Relaxed point defects in Mg4TiN4 (Cmcm)

Each is one defect in a periodic cell, named by the atoms that it adds and removes. Nearby atoms may have rearranged, and its site needn't be the most stable one. Unless it was free, the lattice is the bulk crystal's, which may come from another functional.

N in place of one Ti atom (Mg32N33Ti7, charge -3), loosely relaxed in r2SCAN:
72
Lattice="0 7.8864 -6.5734 0 7.8864 6.5734 8.4398 0 -6.5734" pbc="T T T"
Mg 6.885 8.021 -9.987
N 8.269 6.373 -9.895
N 8.308 9.579 -9.757
N 6.695 4.245 -8.248
Ti 8.362 5.255 -8.246
Mg 5.495 6.109 -8.221
N 2.485 8.123 -8.242
N 5.92 8.232 -8.216
Ti 4.148 9.132 -8.196
Ti 8.358 13.156 -8.216
Mg 7.165 10.136 -8.105
N 8.414 1.575 -6.785
Mg 1.212 7.878 -6.67
Mg 5.488 3.829 -6.56
N 4.2 5.547 -6.6
N 8.406 6.293 -6.581
Mg 7.095 7.9 -6.583
N 4.099 10.178 -6.554
Mg 5.472 11.781 -6.618
N 8.227 14.208 -6.57
Mg 8.313 2.878 -5.266
N 6.609 3.81 -4.958
Mg 1.099 5.803 -4.984
Ti 4.155 6.578 -4.959
N 2.415 7.49 -5.009
N 5.873 7.587 -4.952
Mg 5.339 9.595 -4.96
N 6.626 11.477 -4.962
Mg 7.001 13.58 -4.956
Mg 7.046 5.73 -4.933
Mg 2.689 9.653 -4.917
Ti 8.411 10.602 -4.948
Mg 5.494 3.822 -3.362
Mg 2.75 3.892 -3.393
N 1.158 9.898 -3.435
N 4.138 10.162 -3.356
N 4.148 5.52 -3.321
N 8.404 6.334 -3.301
Mg 1.332 7.826 -3.296
Mg 7.085 7.923 -3.315
N 8.436 9.525 -3.336
Mg 5.47 11.76 -3.289
N 4.056 2.332 -3.164
Mg 2.725 11.746 -3.236
N 4.177 13.349 -3.227
Mg 1.273 2.181 -1.695
N 1.618 4.289 -1.698
N 6.676 4.251 -1.664
Mg 2.909 6.059 -1.688
Mg 5.483 6.103 -1.697
N 2.479 8.076 -1.661
N 5.869 8.193 -1.699
Ti 4.15 9.106 -1.739
Mg 7.169 10.083 -1.706
Mg 2.909 13.987 -1.647
N 1.632 12.262 -1.546
Mg 1.456 10.152 -1.384
N 3.981 10.243 -0.214
N 4.184 5.478 -0.1
Mg 2.804 3.925 -0.047
Mg 1.391 7.89 0.04
Mg 6.935 8.03 0.039
N 0.026 9.496 -0.014
Mg 2.803 11.882 0.125
N 1.727 3.751 1.606
Ti 4.133 6.409 1.628
N 2.561 7.465 1.626
N 5.68 7.537 1.605
Mg 4.118 9.174 1.596
N 1.475 11.738 1.628
Mg 1.184 5.688 1.667
Mg 1.396 7.963 3.199

N in place of one Ti atom (Mg32N33Ti7, charge -5), loosely relaxed in r2SCAN:
72
Lattice="0 7.8864 -6.5734 0 7.8864 6.5734 8.4398 0 -6.5734" pbc="T T T"
N 7.394 9.942 -10.169
Mg 7.189 7.936 -9.859
N 6.801 4.289 -8.328
Mg 5.53 6.093 -8.312
N 2.566 8.181 -8.276
Ti 4.293 9.118 -8.298
N 5.944 8.086 -8.227
Mg 7.231 10.096 -8.179
N 6.838 12.227 -8.117
Mg 5.55 3.973 -6.721
N 4.186 5.517 -6.744
N 4.335 10.213 -6.736
Mg 7.045 7.966 -6.55
Mg 1.527 8.029 -6.506
Mg 5.65 11.765 -6.497
Mg 8.437 2.907 -5.109
N 6.542 3.967 -5.108
Mg 7.222 5.765 -4.994
Ti 4.349 6.357 -4.954
N 5.864 7.513 -4.958
Mg 4.276 9.121 -4.959
N 6.938 11.71 -4.956
Mg 7.306 13.671 -4.962
N 6.014 15.358 -4.988
Mg 5.819 1.848 -4.887
Mg 1.425 5.695 -4.943
N 2.771 7.478 -4.939
Mg 7.032 7.992 -3.369
Mg 2.887 11.693 -3.396
Mg 5.653 11.745 -3.414
N 4.299 2.286 -3.346
Mg 5.826 3.847 -3.28
Mg 3.009 3.886 -3.271
N 0.158 6.285 -3.341
Mg 1.569 7.948 -3.345
N 4.276 13.382 -3.339
N 4.296 5.47 -3.195
N 4.331 10.197 -3.172
N 0.214 9.334 -2.957
Mg 1.309 2.201 -1.668
N 1.758 4.251 -1.667
Ti 0.064 5.248 -1.689
N 1.742 12.133 -1.673
Mg 2.943 13.99 -1.74
Mg 2.99 6.065 -1.611
Mg 5.566 6.08 -1.622
N 2.608 8.133 -1.599
N 5.985 8.132 -1.639
Ti 4.297 9.109 -1.616
Mg 1.381 10.077 -1.552
Mg 7.208 10.092 -1.648
Ti 0.075 13.155 -1.65
N 0.057 1.599 -0.171
N 0.026 6.349 -0.05
N 4.279 5.499 -0.015
Mg 1.355 7.903 -0.016
Mg 7.248 7.899 -0.048
N 4.291 10.191 -0.01
Mg 2.924 11.808 -0.041
N 0.202 14.205 0.009
Mg 2.911 3.837 0.062
N 0.031 9.523 0.051
N 1.745 3.875 1.612
Mg 1.346 5.77 1.637
Ti 4.297 6.56 1.608
N 2.561 7.587 1.629
Mg 3.126 9.595 1.62
Ti 0.048 10.622 1.649
N 1.829 11.508 1.638
N 0.007 6.359 3.269
Mg 1.343 7.942 3.263
N 0.01 9.544 3.27

N in place of one Ti atom (Mg32N33Ti7, charge +2, atomic moments summing to 0.6 μB), loosely relaxed in r2SCAN:
72
Lattice="0 7.8864 -6.5734 0 7.8864 6.5734 8.4398 0 -6.5734" pbc="T T T"
N 8.252 9.543 -10.332
N 8.273 6.332 -9.857
Mg 6.925 7.885 -9.936
Mg 7.445 10.1 -8.314
N 6.841 12.041 -8.268
N 6.841 4.154 -8.178
N 2.514 8.184 -8.168
N 5.996 8.32 -8.226
Ti 4.24 9.148 -8.169
Mg 5.735 6.097 -8.15
Mg 5.617 11.759 -6.658
Mg 5.594 3.739 -6.619
N 8.288 6.26 -6.567
Mg 1.268 7.933 -6.564
Mg 7.109 8.024 -6.557
N 4.165 10.224 -6.59
N 8.272 14.22 -6.59
N 4.481 5.564 -6.508
N 8.25 1.658 -6.115
Mg 5.054 1.56 -4.935
N 7.773 2.113 -4.936
N 6.665 2.95 -4.935
Mg 1.072 5.771 -4.938
Mg 6.96 5.872 -4.937
Ti 4.254 6.707 -4.937
N 2.455 7.522 -4.937
N 5.905 7.733 -4.935
Mg 2.773 9.732 -4.935
Mg 5.365 9.693 -4.936
Ti 8.411 10.611 -4.937
N 6.694 11.457 -4.936
N 1.984 11.696 -4.936
Mg 6.946 13.569 -4.937
Mg 2.95 4.184 -3.452
N 4.481 5.565 -3.364
N 3.917 2.347 -3.263
Mg 5.594 3.74 -3.252
N 8.288 6.259 -3.306
Mg 1.269 7.931 -3.309
Mg 7.111 8.023 -3.316
N 4.164 10.225 -3.282
Mg 5.617 11.761 -3.214
Mg 2.935 11.903 -3.182
N 4.369 13.441 -3.22
Mg 1.781 2.311 -2.167
N 1.798 4.406 -1.754
Ti 0.026 5.224 -1.662
Mg 5.736 6.097 -1.722
Mg 3.133 6.208 -1.7
N 2.516 8.184 -1.707
Ti 4.242 9.148 -1.704
N 5.997 8.32 -1.648
Mg 7.445 10.1 -1.56
Ti 0.027 13.111 -1.637
Mg 3.132 14.094 -1.599
N 1.798 12.292 -1.545
Mg 1.78 10.198 -1.135
Mg 2.935 4.015 -0.118
N 4.369 5.554 -0.08
Mg 1.34 7.748 -0.073
N 0.172 9.515 -0.017
N 3.919 10.232 -0.034
Mg 6.924 7.887 0.064
Mg 2.951 12.069 0.152
Mg 1.127 5.657 1.636
Ti 4.152 6.524 1.637
N 2.449 7.48 1.636
N 5.752 7.566 1.638
Mg 2.575 9.648 1.636
N 1.606 11.654 1.637
Mg 1.341 7.748 3.345
N 0.172 9.516 3.289

N in place of one Ti atom (Mg32N33Ti7, charge -2, atomic moments summing to 0.7 μB), loosely relaxed in r2SCAN:
72
Lattice="0 7.8864 -6.5734 0 7.8864 6.5734 8.4398 0 -6.5734" pbc="T T T"
Mg 6.781 7.945 -9.977
N 8.237 6.4 -9.898
N 8.17 9.577 -9.907
N 2.495 8.12 -8.253
N 6.707 4.233 -8.232
Ti 8.367 5.254 -8.248
Mg 5.512 6.096 -8.175
N 5.932 8.238 -8.193
Ti 4.152 9.131 -8.195
N 6.71 12.102 -8.248
Ti 8.384 13.135 -8.22
Mg 7.18 10.118 -8.07
Mg 1.227 7.883 -6.681
Mg 5.464 3.803 -6.562
N 4.21 5.575 -6.576
N 8.378 6.27 -6.577
Mg 7.095 7.897 -6.559
N 4.086 10.178 -6.557
Mg 5.476 11.76 -6.637
N 8.229 14.207 -6.587
Mg 8.322 2.973 -5.406
N 6.605 3.804 -4.969
Mg 1.07 5.828 -4.977
N 2.384 7.538 -4.975
Mg 5.325 9.6 -4.955
Ti 8.409 10.598 -4.957
N 6.619 11.453 -4.968
Mg 6.981 13.564 -4.997
Mg 7.021 5.731 -4.918
Ti 4.146 6.616 -4.939
N 5.863 7.598 -4.94
Mg 2.691 9.677 -4.932
Mg 5.498 3.801 -3.362
Mg 2.753 3.909 -3.401
N 4.101 10.171 -3.351
N 4.174 5.532 -3.324
N 8.386 6.32 -3.293
Mg 7.095 7.93 -3.323
N 0.932 9.852 -3.334
Mg 2.778 11.807 -3.26
Mg 5.492 11.76 -3.28
N 4.037 2.329 -3.167
Mg 1.361 7.766 -3.237
N 4.225 13.367 -3.222
Mg 1.312 2.177 -1.721
N 1.629 4.309 -1.697
Mg 2.957 6.054 -1.675
Mg 5.527 6.101 -1.698
N 5.893 8.219 -1.699
Ti 4.176 9.096 -1.749
Mg 7.204 10.089 -1.722
Mg 2.939 14.005 -1.656
N 2.5 8.068 -1.641
N 1.673 12.248 -1.568
Mg 1.66 10.145 -1.203
N 0.002 1.585 -0.228
N 3.886 10.257 -0.238
N 4.217 5.469 -0.103
Mg 2.808 3.934 -0.038
Mg 1.372 7.835 0.035
Mg 6.954 8.047 0.038
N 0.061 9.483 -0.04
Mg 2.805 11.966 0.158
N 1.724 3.728 1.621
Ti 4.135 6.402 1.618
N 2.545 7.429 1.622
N 5.655 7.555 1.57
Mg 4.072 9.178 1.584
N 1.455 11.764 1.629
Mg 1.165 5.669 1.679
Mg 1.393 7.947 3.197
N 0.017 9.525 3.221

N in place of one Ti atom (Mg32N33Ti7, charge -4, atomic moments summing to 0.7 μB), loosely relaxed in r2SCAN:
72
Lattice="0 7.8864 -6.5734 0 7.8864 6.5734 8.4398 0 -6.5734" pbc="T T T"
N 7.337 9.883 -10.11
Mg 7.143 7.867 -9.864
N 6.813 4.287 -8.303
Mg 5.541 6.084 -8.282
N 2.575 8.177 -8.275
Ti 4.292 9.113 -8.299
N 5.963 8.093 -8.225
Mg 7.168 10.114 -8.108
N 6.833 12.221 -8.133
N 4.363 10.224 -6.754
Mg 5.59 3.955 -6.676
N 4.225 5.506 -6.709
Mg 7.043 7.946 -6.531
Mg 1.52 8.02 -6.522
Mg 5.648 11.796 -6.489
N 6.632 3.868 -5.061
Mg 7.225 5.73 -4.961
Mg 4.285 9.149 -4.964
N 6.95 11.715 -4.955
Mg 7.304 13.676 -4.978
N 6.016 15.379 -4.999
Mg 5.783 1.817 -4.92
Mg 1.414 5.69 -4.943
Ti 4.325 6.389 -4.948
N 2.756 7.499 -4.947
N 5.863 7.502 -4.949
N 4.305 2.28 -3.351
Mg 1.553 7.977 -3.376
Mg 7.037 7.985 -3.37
Mg 2.917 11.711 -3.386
Mg 5.672 11.757 -3.404
Mg 2.994 3.884 -3.275
Mg 5.767 3.854 -3.273
N 0.152 6.334 -3.334
N 4.296 13.396 -3.33
N 4.29 5.468 -3.211
N 4.347 10.21 -3.168
N 0.181 9.467 -3.064
Mg 1.304 2.203 -1.674
N 1.753 4.262 -1.669
Ti 0.064 5.256 -1.678
N 5.972 8.134 -1.651
Mg 7.205 10.084 -1.662
N 1.759 12.135 -1.67
Mg 2.962 13.989 -1.724
Mg 2.984 6.091 -1.627
Mg 5.566 6.084 -1.636
N 2.563 8.18 -1.622
Ti 4.292 9.122 -1.62
Ti 0.079 13.15 -1.65
Mg 1.352 10.098 -1.534
N 0.054 1.585 -0.178
Mg 7.241 7.892 -0.071
Mg 2.927 3.846 0.047
N 4.279 5.521 -0.023
N 0.021 6.33 -0.031
Mg 1.353 7.896 -0.008
N 0.02 9.51 0.024
N 4.306 10.188 0.001
Mg 2.946 11.805 -0.036
N 0.196 14.199 0.005
Mg 0.056 2.876 1.416
N 1.778 3.85 1.615
Mg 1.352 5.748 1.641
Ti 4.297 6.567 1.61
N 2.563 7.579 1.626
Mg 3.112 9.594 1.62
Ti 0.046 10.613 1.641
N 1.823 11.499 1.631
N 0.011 6.348 3.272
Mg 1.348 7.929 3.265
N 0.015 9.538 3.26

Mg in place of one N atom (Mg33N31Ti8, charge +1, atomic moments summing to 1.2 μB), loosely relaxed in r2SCAN:
72
Lattice="0 7.8864 -6.5734 0 7.8864 6.5734 8.4398 0 -6.5734" pbc="T T T"
Mg 7.1 7.941 -9.856
N 8.436 9.57 -9.59
N 6.77 4.212 -8.265
Ti 8.438 5.214 -8.3
N 2.549 8.129 -8.31
Ti 4.237 9.116 -8.261
N 6.776 12.089 -8.275
Mg 5.52 6.115 -8.245
N 5.927 8.167 -8.21
Mg 7.105 10.015 -8.019
Mg 5.59 3.869 -6.616
N 4.239 5.52 -6.618
Mg 7.101 7.826 -6.585
Mg 1.429 7.905 -6.626
N 4.241 10.185 -6.608
Mg 5.547 11.826 -6.589
N 8.439 9.422 -6.509
Mg 8.438 2.835 -6.05
Mg 5.573 1.748 -4.988
Mg 7.113 5.695 -5.042
Ti 4.213 6.579 -4.954
N 5.923 7.512 -4.969
Mg 2.868 9.634 -4.991
Mg 5.471 9.575 -4.966
N 6.753 11.51 -4.968
N 6.818 3.651 -4.91
Mg 1.289 5.723 -4.928
N 2.521 7.553 -4.932
Mg 7.154 13.613 -4.93
Ti 0.001 11.387 -3.575
N 4.212 2.301 -3.339
Mg 2.879 3.939 -3.348
Mg 5.523 3.914 -3.317
N 4.202 5.528 -3.295
N 0.003 6.319 -3.329
Mg 7.096 7.768 -3.341
Mg 1.341 7.943 -3.285
N 4.232 10.187 -3.34
Mg 2.92 11.798 -3.319
Mg 5.562 11.827 -3.349
N 4.238 13.414 -3.302
Mg 1.382 2.123 -1.896
Mg 7.054 10.013 -1.9
N 1.668 4.209 -1.691
Mg 2.919 6.116 -1.673
Mg 5.466 6.104 -1.683
N 5.898 8.134 -1.736
Ti 4.201 9.114 -1.689
N 1.67 12.086 -1.702
Mg 2.976 13.987 -1.686
N 2.513 8.168 -1.638
Ti 0.001 13.132 -1.569
Mg 1.332 10.012 -1.447
Mg 7.023 7.91 -0.052
Mg 2.852 3.872 -0.043
N 4.201 5.522 -0.045
N 0 6.222 -0.045
Mg 1.339 7.826 -0.013
N 4.202 10.183 -0.037
Mg 2.894 11.825 -0.014
N 0.002 14.238 0.023
Mg 1.327 5.698 1.532
Ti 4.231 6.584 1.618
N 2.517 7.514 1.605
N 5.924 7.554 1.64
Mg 2.971 9.577 1.607
Ti 0.002 10.533 1.639
N 1.689 11.505 1.607
N 1.618 3.655 1.665
N 0 6.096 3.214
Mg 1.345 7.767 3.235
N -0.001 9.379 3.235

Mg in place of one N atom (Mg33N31Ti8, charge +5), loosely relaxed in r2SCAN:
72
Lattice="0 7.8864 -6.5734 0 7.8864 6.5734 8.4398 0 -6.5734" pbc="T T T"
N 8.436 6.356 -9.938
Mg 7.076 7.949 -9.853
Ti 8.436 5.28 -8.401
N 6.841 12.056 -8.328
N 6.835 4.161 -8.18
Mg 5.47 6.176 -8.207
N 5.924 8.197 -8.196
Ti 4.232 9.147 -8.216
Ti 8.436 13.139 -8.162
Mg 7.119 9.995 -8.001
Mg 5.499 3.901 -6.612
N 4.179 5.552 -6.631
N 8.439 6.099 -6.582
Mg 1.527 7.746 -6.616
Mg 7.104 7.795 -6.574
N 4.256 10.205 -6.575
Mg 5.602 11.843 -6.597
Mg 8.439 3.803 -6.407
Ti 4.218 6.614 -4.96
Mg 5.534 9.605 -4.979
Mg 5.464 1.728 -4.93
N 6.87 3.577 -4.945
Mg 1.28 5.721 -4.919
Mg 7.075 5.729 -4.932
N 5.925 7.521 -4.948
N 2.52 7.595 -4.912
Mg 2.973 9.613 -4.927
N 6.773 11.521 -4.944
Mg 7.155 13.608 -4.922
Ti 0.003 11.222 -3.729
Mg 2.89 4.017 -3.358
Mg 5.554 11.9 -3.356
N 4.139 2.326 -3.296
Mg 5.506 3.886 -3.292
N 4.225 5.553 -3.303
N 8.439 6.12 -3.341
Mg 7.119 7.789 -3.332
Mg 1.362 7.945 -3.279
N 4.299 10.213 -3.296
Mg 2.935 11.777 -3.295
N 4.222 13.44 -3.3
N 0.003 9.544 -3.052
Mg 1.525 2.186 -2.158
Mg 6.923 10.07 -2.158
N 1.599 12.06 -1.756
N 2.478 0.324 -1.701
Mg 5.485 6.132 -1.744
N 5.966 8.216 -1.703
Mg 2.958 14.016 -1.743
N 1.609 4.168 -1.609
Mg 2.972 6.17 -1.634
N 2.519 8.191 -1.625
Ti 4.201 9.147 -1.644
Mg 1.328 9.995 -1.429
N 4.263 5.55 -0.054
Mg 2.939 3.903 -0.037
Mg 1.338 7.792 -0.002
Mg 6.919 7.75 -0.045
N 4.18 10.205 -0.003
Mg 2.837 11.846 -0.023
N 0.002 14.267 0.012
N 0.004 9.392 0.068
N 1.569 3.582 1.629
Mg 1.362 5.73 1.64
Ti 4.231 6.612 1.614
N 2.516 7.516 1.626
Mg 2.902 9.604 1.595
Ti 0.006 10.536 1.616
N 1.669 11.526 1.631
N 5.921 7.601 1.657
Mg 1.324 7.786 3.243
N 0.004 9.401 3.246

Mg in place of one N atom (Mg33N31Ti8, charge -1, atomic moments summing to 1.2 μB), loosely relaxed in r2SCAN:
72
Lattice="0 7.8864 -6.5734 0 7.8864 6.5734 8.4398 0 -6.5734" pbc="T T T"
N 8.391 6.323 -10.137
Mg 7.015 7.894 -9.918
N 2.533 8.194 -8.199
N 5.928 8.192 -8.172
Ti 4.227 9.149 -8.191
N 6.787 12.109 -8.214
N 6.853 4.267 -8.128
Mg 5.565 6.121 -8.118
Mg 7.201 10.041 -8.108
N 4.245 5.546 -6.55
Mg 1.352 7.973 -6.559
Mg 5.547 11.812 -6.617
N 8.437 14.236 -6.639
Mg 5.542 3.908 -6.518
Mg 8.34 4.01 -6.524
N 8.369 6.178 -6.503
Mg 7.126 7.863 -6.532
N 4.198 10.208 -6.537
Mg 7.106 13.579 -5.082
N 6.863 3.77 -4.953
Mg 1.272 5.728 -5.047
N 6.736 11.509 -4.958
N 5.842 15.253 -4.979
Mg 5.37 1.538 -4.915
Ti 4.239 6.597 -4.909
N 2.521 7.489 -4.926
N 5.918 7.625 -4.897
Mg 2.989 9.515 -4.853
Mg 5.531 9.687 -4.926
Mg 7.093 5.796 -4.793
Ti 8.144 2.306 -4.698
Mg 2.923 11.871 -3.363
N 4.173 2.313 -3.287
Mg 5.618 3.864 -3.3
Mg 2.899 3.987 -3.284
N 4.304 5.535 -3.27
N 8.417 6.341 -3.252
Mg 7.114 7.954 -3.276
N 4.297 10.256 -3.282
Mg 1.356 7.859 -3.249
Mg 5.645 11.883 -3.24
N 4.302 13.459 -3.168
N 0.009 9.404 -3.006
Ti 0.153 5.41 -1.942
Mg 1.376 2.178 -1.709
Mg 7.183 10.084 -1.728
N 1.739 12.17 -1.676
Ti 0.022 13.113 -1.659
N 1.678 4.233 -1.592
Mg 5.608 6.144 -1.64
Mg 3.04 6.191 -1.636
N 2.607 8.246 -1.649
N 5.978 8.244 -1.625
Ti 4.272 9.204 -1.626
Mg 1.36 10.079 -1.619
Mg 2.989 14.032 -1.633
N 0.06 1.797 -0.077
N 4.293 5.55 -0.105
Mg 1.357 7.794 -0.064
Mg 2.892 11.851 -0.011
Mg 2.904 4.014 0.122
Mg 7.093 7.992 0.064
N 0.068 9.467 0.059
N 4.193 10.222 0.055
N 2.506 7.602 1.644
Mg 2.839 9.67 1.623
Ti 0.019 10.584 1.643
N 1.708 11.571 1.635
Mg 1.276 5.803 1.739
Ti 4.148 6.509 1.653
Mg 1.366 7.903 3.308
N 0.054 9.526 3.282

Mg in place of one N atom (Mg33N31Ti8, charge -3), loosely relaxed in r2SCAN:
72
Lattice="0 7.8864 -6.5734 0 7.8864 6.5734 8.4398 0 -6.5734" pbc="T T T"
N 8.33 6.317 -10.148
Mg 7.065 7.95 -10.001
Mg 5.561 6.103 -8.25
Ti 4.239 9.117 -8.253
N 6.799 4.285 -8.212
N 2.527 8.159 -8.207
N 5.95 8.165 -8.228
N 6.772 12.094 -8.186
Mg 7.196 10.027 -8.105
Mg 5.564 3.946 -6.586
N 4.258 5.55 -6.616
N 4.185 10.178 -6.605
Mg 5.517 11.773 -6.608
N 8.433 14.201 -6.62
Mg 8.323 4.031 -6.517
N 8.342 6.149 -6.481
Mg 7.096 7.821 -6.545
Mg 1.373 7.929 -6.456
Mg 7.078 13.567 -5.062
Mg 5.575 1.73 -5.037
N 6.8 3.739 -4.983
Mg 1.253 5.68 -4.984
Mg 2.824 9.607 -4.982
N 6.708 11.476 -4.968
Ti 4.262 6.533 -4.916
N 2.586 7.374 -4.881
N 5.929 7.601 -4.894
Mg 5.429 9.614 -4.944
Ti 8.437 10.531 -4.929
Mg 7.082 5.759 -4.791
N 4.179 10.245 -3.377
Mg 2.805 11.82 -3.35
N 4.225 2.285 -3.333
Mg 2.894 3.934 -3.288
Mg 5.644 3.858 -3.302
N 4.324 5.479 -3.255
Mg 1.372 7.851 -3.255
Mg 7.097 7.916 -3.256
Mg 5.561 11.831 -3.288
N 4.185 13.403 -3.266
N 8.425 6.309 -3.242
N 0.063 9.466 -2.984
Ti 0.209 5.481 -1.931
Mg 1.314 2.118 -1.672
N 1.608 4.152 -1.681
Mg 2.996 6.238 -1.714
Ti 4.278 9.252 -1.663
Mg 7.135 10.112 -1.737
Mg 5.555 6.111 -1.615
N 5.942 8.182 -1.628
N 2.645 8.33 -1.628
N 1.728 12.156 -1.616
Ti 0.014 13.097 -1.633
Mg 2.966 13.999 -1.63
Mg 1.366 10.069 -1.518
N 4.21 5.494 -0.081
Mg 1.335 7.733 -0.123
Mg 2.833 3.948 -0.034
N 4.212 10.254 0.029
Mg 2.911 11.853 0.026
Mg 7.101 7.999 0.08
N 0.032 9.42 0.057
N 1.588 3.769 1.575
Ti 4.142 6.511 1.61
N 5.779 7.42 1.586
N 2.453 7.552 1.614
Mg 2.95 9.586 1.585
N 1.699 11.51 1.632
Mg 1.241 5.771 1.716
Ti 0.002 2.351 1.899
Mg 1.353 7.884 3.294
N 0.022 9.482 3.28

Mg in place of one N atom (Mg33N31Ti8, charge +2, atomic moments summing to 0.8 μB), loosely relaxed in r2SCAN:
72
Lattice="0 7.8864 -6.5734 0 7.8864 6.5734 8.4398 0 -6.5734" pbc="T T T"
Mg 7.097 7.93 -9.847
N 8.438 9.546 -9.582
Ti 8.437 5.215 -8.306
N 2.509 8.155 -8.292
N 6.767 12.074 -8.288
N 6.788 4.176 -8.223
Mg 5.507 6.13 -8.227
N 5.912 8.178 -8.205
Ti 4.217 9.125 -8.237
Ti 8.437 13.098 -8.162
Mg 7.103 10.009 -8.02
Mg 5.546 3.884 -6.612
N 4.217 5.531 -6.613
Mg 7.103 7.823 -6.586
Mg 1.397 7.885 -6.625
N 4.237 10.181 -6.582
Mg 5.561 11.825 -6.582
N 8.437 9.418 -6.517
Mg 8.438 3.044 -6.162
Mg 7.112 5.681 -5.041
Ti 4.207 6.602 -4.957
N 5.922 7.506 -4.968
Mg 5.503 9.583 -4.954
N 6.756 11.507 -4.956
Mg 5.534 1.746 -4.934
N 6.799 3.614 -4.938
Mg 1.284 5.72 -4.935
N 2.505 7.587 -4.942
Mg 2.912 9.634 -4.936
Mg 7.16 13.608 -4.937
Ti 0 11.321 -3.605
N 8.437 9.361 -3.38
N 4.186 2.309 -3.313
Mg 5.51 3.918 -3.317
Mg 2.873 3.956 -3.335
N 4.19 5.546 -3.296
N 0.002 6.306 -3.327
Mg 7.102 7.748 -3.345
Mg 1.343 7.934 -3.278
N 4.262 10.193 -3.312
Mg 2.932 11.8 -3.315
Mg 5.57 11.843 -3.335
N 4.248 13.429 -3.299
Mg 1.374 2.121 -1.976
Mg 7.058 10.004 -1.976
N 1.654 4.178 -1.654
Mg 2.926 6.127 -1.656
Mg 5.468 6.115 -1.686
N 5.932 8.155 -1.719
Ti 4.214 9.123 -1.662
N 1.673 12.075 -1.713
Mg 2.968 13.999 -1.688
N 2.522 8.178 -1.632
Mg 1.331 10.009 -1.445
Mg 7.047 7.884 -0.056
Mg 2.896 3.882 -0.042
N 4.22 5.53 -0.04
N 0.005 6.205 -0.044
Mg 1.339 7.825 -0.007
N 4.21 10.181 -0.009
Mg 2.881 11.823 -0.012
N 0.003 14.214 0.008
Mg 1.337 5.68 1.533
N 1.647 3.608 1.631
Ti 4.24 6.598 1.617
N 2.525 7.509 1.608
N 5.943 7.585 1.63
Mg 2.944 9.584 1.62
Ti 0.005 10.531 1.617
N 1.689 11.506 1.618
N 0.003 6.071 3.201
Mg 1.337 7.751 3.226

Mg in place of one N atom (Mg33N31Ti8, charge -2, atomic moments summing to 0.6 μB), loosely relaxed in r2SCAN:
72
Lattice="0 7.8864 -6.5734 0 7.8864 6.5734 8.4398 0 -6.5734" pbc="T T T"
N 8.403 6.333 -10.152
Mg 7.075 7.943 -9.983
Mg 5.494 6.121 -8.254
Ti 4.24 9.122 -8.252
N 6.797 4.32 -8.23
N 2.528 8.181 -8.211
N 5.942 8.158 -8.227
N 6.76 12.108 -8.184
Mg 7.171 10.038 -8.095
Mg 5.569 3.952 -6.584
N 4.24 5.533 -6.621
Mg 7.094 7.806 -6.557
N 4.2 10.184 -6.6
Mg 5.523 11.786 -6.597
N 8.433 14.208 -6.626
Mg 8.372 4.052 -6.481
N 8.383 6.157 -6.498
Mg 1.362 7.965 -6.466
Mg 7.109 13.566 -5.054
Mg 5.582 1.722 -5.032
N 6.804 3.756 -4.987
Mg 1.286 5.677 -5.032
Mg 2.838 9.603 -5.009
N 6.71 11.481 -4.955
Ti 4.268 6.528 -4.923
N 2.602 7.379 -4.911
N 5.937 7.593 -4.901
Mg 5.442 9.607 -4.945
Ti 8.439 10.538 -4.926
Mg 7.099 5.769 -4.794
N 4.243 2.289 -3.336
Mg 2.925 3.933 -3.321
Mg 5.65 3.876 -3.307
N 4.313 5.487 -3.255
Mg 1.367 7.893 -3.325
Mg 7.097 7.921 -3.261
N 4.185 10.213 -3.345
Mg 2.792 11.797 -3.332
Mg 5.54 11.833 -3.297
N 4.155 13.388 -3.26
N 8.428 6.318 -3.242
N 0.036 9.478 -2.974
Ti 0.12 5.417 -1.959
Mg 1.327 2.177 -1.699
N 1.666 4.256 -1.7
Mg 2.99 6.166 -1.698
Ti 4.233 9.175 -1.67
Mg 7.129 10.111 -1.722
Mg 5.555 6.112 -1.612
N 2.57 8.222 -1.634
N 5.934 8.197 -1.631
N 1.705 12.138 -1.613
Ti 0.003 13.097 -1.635
Mg 2.918 13.998 -1.621
Mg 1.329 10.052 -1.507
N 4.208 5.5 -0.069
Mg 1.327 7.757 -0.055
Mg 2.853 3.944 -0.022
N 4.22 10.22 -0.011
Mg 2.914 11.824 0
Mg 7.098 7.996 0.095
N 0.014 9.419 0.066
N 1.601 3.774 1.577
Ti 4.155 6.512 1.624
N 5.799 7.399 1.61
N 2.468 7.561 1.638
Mg 2.97 9.584 1.602
N 1.716 11.496 1.625
Mg 1.271 5.772 1.752
Ti 0.001 2.343 1.895
Mg 1.347 7.902 3.303
N 0.011 9.501 3.294
